Relaxed structures: R-3c Al2O3(0001) on R-3m RbHoS2(0001)

3 cells of Al2O3(0001) on 4 of RbHoS2(0001), with [1-100] along [1-210]; the film is strained by −2.2% and −2.2% in the plane and +1.2% along its normal. The learned potential PET-MAD placed the film on the substrate, for up to three pairs of terminations. DFT then relaxed up to 6 Å on each side of the interface, with the rest of the substrate held and the rest of the film rigid, and the same atoms of each slab alone.

The interface (48 Al, 12 Ho, 72 O, 12 Rb and 24 S atoms), relaxed in r2SCAN+rVV10:
168
Lattice="-8.0449 0 0 4.0225 -6.9671 0 0 0 53.76" pbc="T T F"
Rb -2.035 -3.498 6.85
Rb -4.047 -0.014 6.85
S -4.022 -4.642 8.929
S -0.009 -4.648 8.906
S -6.033 -1.158 8.929
S -2.02 -1.164 8.906
Ho -2.034 -5.817 10.413
Ho 2.021 -5.801 10.375
Ho -4.045 -2.333 10.413
Ho 0.01 -2.317 10.375
S 0.01 -6.958 11.889
S -2.001 -3.474 11.889
S 1.995 -3.49 11.888
S -0.016 -0.006 11.888
Rb -4.022 -4.645 14.202
Rb 0 -4.645 14.202
Rb -6.034 -1.161 14.202
Rb -2.011 -1.161 14.202
S -2.011 -5.806 16.54
S 2.011 -5.806 16.54
S -4.022 -2.322 16.54
S 0 -2.322 16.54
Ho -2.011 -3.484 18.004
Ho 2.011 -3.484 18.004
Ho -4.022 0 18.004
Ho 0 0 18.004
S -4.022 -4.645 19.469
S 0 -4.645 19.469
S -6.034 -1.161 19.469
S -2.011 -1.161 19.469
Rb -2.011 -5.806 21.807
Rb 2.011 -5.806 21.807
Rb -4.022 -2.322 21.807
Rb 0 -2.322 21.807
S -3.978 -6.953 24.122
S -5.995 -3.456 24.148
S -2.095 -3.462 24.141
S -4.052 -0.099 24.162
Ho -0.008 -4.654 25.509
Ho -1.884 -1.091 25.497
Ho -4.07 -4.67 25.666
Ho -6.061 -1.22 25.746
S -2.054 -5.822 26.884
S 2.01 -5.843 26.925
S -0.065 -2.336 26.943
S -4.468 -2.49 27.891
Rb -0.004 -6.545 28.987
Rb -1.794 -3.685 28.988
Al -4.646 -2.549 30.427
Al -0.563 -0.19 30.758
O -4.557 -5.522 31.111
O -7.214 -1.038 31.113
O -2.011 -0.981 31.088
O -1.97 -5.604 31.21
O -6.016 -3.284 31.183
O -3.271 -3.333 31.199
O -4.556 -0.966 31.198
O 0.805 -5.684 31.273
O -0.544 -3.213 31.256
Al -0.567 -4.826 31.865
Al 2.143 -4.821 32.036
Al -5.938 -0.224 32.032
Al -1.953 -2.487 32.057
Al -3.292 -4.843 32.276
Al 0.784 -2.478 32.277
Al -3.236 -0.229 32.305
O -3.165 -6.43 33.346
O -0.638 -6.362 33.308
O 0.768 -4.127 33.312
O -1.867 -4.027 33.303
O 2.104 -6.289 33.358
O -4.698 -4.136 33.362
O -3.145 -1.791 33.367
O -0.666 -1.789 33.354
O -5.955 -1.617 33.366
Al -4.603 -2.517 34.204
Al -0.572 -0.19 34.218
Al -0.577 -4.837 34.371
Al 2.129 -4.853 34.661
Al -1.915 -2.484 34.671
Al -5.963 -0.206 34.661
O -4.598 -5.729 35.556
O -1.814 -5.551 35.556
O 0.661 -5.551 35.555
O -0.576 -3.407 35.556
O -5.837 -3.228 35.556
O -3.361 -3.229 35.555
O -4.598 -1.085 35.556
O -7.384 -0.906 35.555
O -1.814 -0.906 35.556
Al -3.257 -4.836 36.421
Al 0.765 -2.514 36.421
Al -3.257 -0.192 36.421
Al -0.576 -4.836 36.875
Al -4.598 -2.514 36.875
Al -0.576 -0.191 36.875
O -0.471 -6.444 37.74
O 2.002 -6.445 37.739
O -3.258 -6.265 37.74
O -4.494 -4.122 37.74
O -2.021 -4.122 37.739
O 0.765 -3.943 37.74
O -6.043 -1.8 37.739
O -0.471 -1.8 37.74
O -3.258 -1.621 37.74
Al 2.106 -4.837 38.604
Al -1.916 -2.515 38.604
Al -5.939 -0.192 38.604
Al -3.257 -4.837 39.06
Al 0.765 -2.514 39.06
Al -3.257 -0.192 39.06
O -1.916 -5.729 39.924
O -4.702 -5.551 39.923
O 0.867 -5.551 39.923
O -5.939 -3.407 39.924
O -3.155 -3.228 39.923
O -0.679 -3.229 39.923
O -1.917 -1.085 39.924
O -7.178 -0.906 39.923
O -4.702 -0.906 39.923
Al -0.576 -4.836 40.788
Al -4.598 -2.514 40.788
Al -0.576 -0.192 40.788
Al 2.106 -4.836 41.243
Al -1.917 -2.514 41.243
Al -5.939 -0.191 41.243
O -3.362 -6.445 42.107
O 2.21 -6.444 42.108
O -0.576 -6.265 42.108
O -1.812 -4.122 42.108
O 0.661 -4.122 42.107
O -4.599 -3.943 42.108
O -5.835 -1.8 42.108
O -3.362 -1.8 42.107
O -0.576 -1.621 42.108
Al -3.257 -4.837 42.976
Al 0.765 -2.514 42.976
Al -3.257 -0.192 42.976
Al -0.576 -4.837 43.414
Al -4.598 -2.515 43.414
Al -0.576 -0.192 43.414
O 0.768 -5.708 44.304
O -4.515 -5.559 44.303
O -2.003 -5.565 44.301
O -3.255 -3.386 44.304
O -6.026 -3.243 44.301
O -0.493 -3.237 44.303
O -7.277 -1.063 44.304
O -4.515 -0.915 44.303
O -2.003 -0.92 44.301
Al 2.106 -4.836 45.314
Al -1.916 -2.514 45.314
Al -5.939 -0.191 45.314
Al -3.257 -4.837 45.562
Al 0.765 -2.514 45.562
Al -3.257 -0.192 45.562
O -0.615 -6.493 46.483
O -3.143 -6.365 46.482
O 2.032 -6.297 46.481
O -4.637 -4.171 46.483
O -1.99 -3.975 46.481
O 0.88 -4.042 46.482
O -0.615 -1.849 46.483
O -6.013 -1.653 46.481
O -3.143 -1.72 46.482
Al -0.575 -4.836 46.721
Al -4.597 -2.514 46.721
Al -0.575 -0.192 46.721

The strained slab of R-3c Al2O3(0001) alone (48 Al and 72 O atoms), relaxed in r2SCAN+rVV10:
120
Lattice="-8.0449 0 0 4.0225 -6.9671 0 0 0 28.8" pbc="T T F"
Al -0.612 -4.865 6.529
Al -4.635 -2.543 6.529
Al -0.612 -0.221 6.529
O -2.066 -5.662 6.746
O 0.804 -5.727 6.746
O -4.597 -5.531 6.746
O -3.219 -3.404 6.746
O -6.089 -3.339 6.746
O -0.574 -3.208 6.746
O -7.241 -1.082 6.746
O -2.066 -1.017 6.746
O -4.597 -0.886 6.746
Al 2.069 -4.865 7.665
Al -1.953 -2.543 7.665
Al -5.976 -0.221 7.665
Al -3.294 -4.866 7.914
Al 0.729 -2.543 7.914
Al -3.294 -0.221 7.914
O -3.207 -6.46 8.926
O -0.696 -6.466 8.926
O 2.066 -6.315 8.926
O -4.718 -4.144 8.926
O 0.815 -4.138 8.926
O -1.956 -3.993 8.926
O -3.207 -1.815 8.926
O -0.696 -1.821 8.926
O -5.979 -1.671 8.926
Al -0.612 -4.866 9.818
Al -4.635 -2.543 9.818
Al -0.612 -0.221 9.818
Al 2.07 -4.866 10.255
Al -1.953 -2.543 10.255
Al -5.976 -0.221 10.255
O -4.634 -5.759 11.126
O -1.851 -5.58 11.125
O 0.625 -5.581 11.124
O -0.612 -3.436 11.126
O -5.873 -3.258 11.125
O -3.397 -3.258 11.124
O -4.634 -1.114 11.126
O -7.42 -0.936 11.124
O -1.851 -0.935 11.125
Al -3.293 -4.866 11.99
Al 0.729 -2.543 11.99
Al -3.293 -0.221 11.99
Al -0.612 -4.866 12.444
Al -4.635 -2.543 12.444
Al -0.612 -0.221 12.444
O -0.508 -6.474 13.309
O 1.966 -6.474 13.309
O -3.294 -6.295 13.31
O -4.53 -4.151 13.309
O -2.057 -4.152 13.309
O 0.729 -3.972 13.31
O -6.079 -1.83 13.309
O -0.508 -1.829 13.309
O -3.294 -1.65 13.31
Al 2.07 -4.866 14.174
Al -1.952 -2.544 14.174
Al -5.975 -0.222 14.174
Al -3.293 -4.866 14.629
Al 0.729 -2.544 14.629
Al -3.293 -0.221 14.629
O -1.953 -5.759 15.493
O -4.738 -5.581 15.492
O 0.831 -5.58 15.492
O -5.975 -3.436 15.493
O -3.191 -3.258 15.492
O -0.716 -3.258 15.492
O -1.953 -1.114 15.493
O -7.214 -0.935 15.492
O -4.738 -0.936 15.492
Al -0.612 -4.866 16.357
Al -4.634 -2.543 16.357
Al -0.612 -0.221 16.357
Al 2.07 -4.866 16.812
Al -1.953 -2.543 16.812
Al -5.975 -0.221 16.812
O -3.398 -6.474 17.676
O 2.174 -6.474 17.677
O -0.612 -6.295 17.677
O -1.848 -4.151 17.677
O 0.625 -4.152 17.676
O -4.635 -3.972 17.677
O -5.871 -1.829 17.677
O -3.398 -1.83 17.676
O -0.612 -1.65 17.677
Al -3.293 -4.866 18.545
Al 0.729 -2.544 18.545
Al -3.293 -0.221 18.545
Al -0.612 -4.867 18.984
Al -4.634 -2.544 18.984
Al -0.612 -0.222 18.984
O 0.732 -5.737 19.873
O -4.552 -5.589 19.872
O -2.039 -5.595 19.871
O -3.291 -3.415 19.873
O -6.062 -3.272 19.871
O -0.529 -3.266 19.872
O -7.313 -1.093 19.873
O -4.552 -0.944 19.872
O -2.039 -0.95 19.871
Al 2.07 -4.865 20.883
Al -1.952 -2.543 20.883
Al -5.975 -0.221 20.883
Al -3.294 -4.866 21.131
Al 0.729 -2.544 21.131
Al -3.294 -0.221 21.131
O -0.651 -6.523 22.052
O -3.179 -6.394 22.051
O 1.996 -6.327 22.051
O -4.673 -4.2 22.052
O 0.844 -4.072 22.051
O -2.027 -4.004 22.051
O -0.651 -1.878 22.052
O -6.049 -1.682 22.051
O -3.179 -1.749 22.051
Al -0.611 -4.866 22.29
Al -4.633 -2.543 22.29
Al -0.611 -0.221 22.29
